Relaxed structures: R-3m Ge4As2Te7(0001) on P21/m V2O5(001)

3 cells of Ge4As2Te7(0001) on 2 of V2O5(001), with [1-100] along [010]; the film is strained by +0.6% and −1.1% in the plane and +0.5% along its normal. The learned potential PET-MAD placed the film on the substrate, for up to three pairs of terminations. DFT then relaxed up to 6 Å on each side of the interface, with the rest of the substrate held and the rest of the film rigid, and the same atoms of each slab alone.

The strained slab of R-3m Ge4As2Te7(0001) alone (6 As, 12 Ge and 21 Te atoms), relaxed in r2SCAN+rVV10:
39
Lattice="-7.0981 0 0 -3.549 -6.2482 0 0 0 34.56" pbc="T T F"
Te -7.984 -4.55 6.902
Te -4.434 -2.467 6.902
Te -0.885 -0.385 6.902
As -5.688 -4.355 8.425
As -2.139 -2.273 8.425
As -5.687 -0.19 8.425
Te -3.226 -4.558 10.304
Te -6.775 -2.475 10.305
Te -3.226 -0.392 10.304
Ge -7.996 -4.422 11.979
Ge -4.447 -2.339 11.979
Ge -0.898 -0.256 11.979
Te -5.554 -4.581 13.811
Te -2.005 -2.498 13.811
Te -5.554 -0.416 13.811
Ge -3.248 -4.418 15.524
Ge -6.797 -2.335 15.524
Ge -3.248 -0.253 15.524
Te -7.918 -4.577 17.303
Te -4.369 -2.494 17.303
Te -0.82 -0.411 17.303
Ge -5.619 -4.42 19.058
Ge -2.07 -2.338 19.058
Ge -5.619 -0.255 19.058
Te -3.195 -4.577 20.792
Te -6.744 -2.494 20.792
Te -3.195 -0.412 20.792
Ge -7.995 -4.425 22.579
Ge -4.446 -2.342 22.579
Ge -0.897 -0.259 22.579
Te -5.555 -4.561 24.262
Te -2.006 -2.478 24.262
Te -5.555 -0.396 24.262
As -3.229 -4.433 26.1
As -6.778 -2.35 26.1
As -3.229 -0.267 26.1
Te -7.9 -4.564 27.648
Te -4.351 -2.481 27.648
Te -0.802 -0.398 27.648
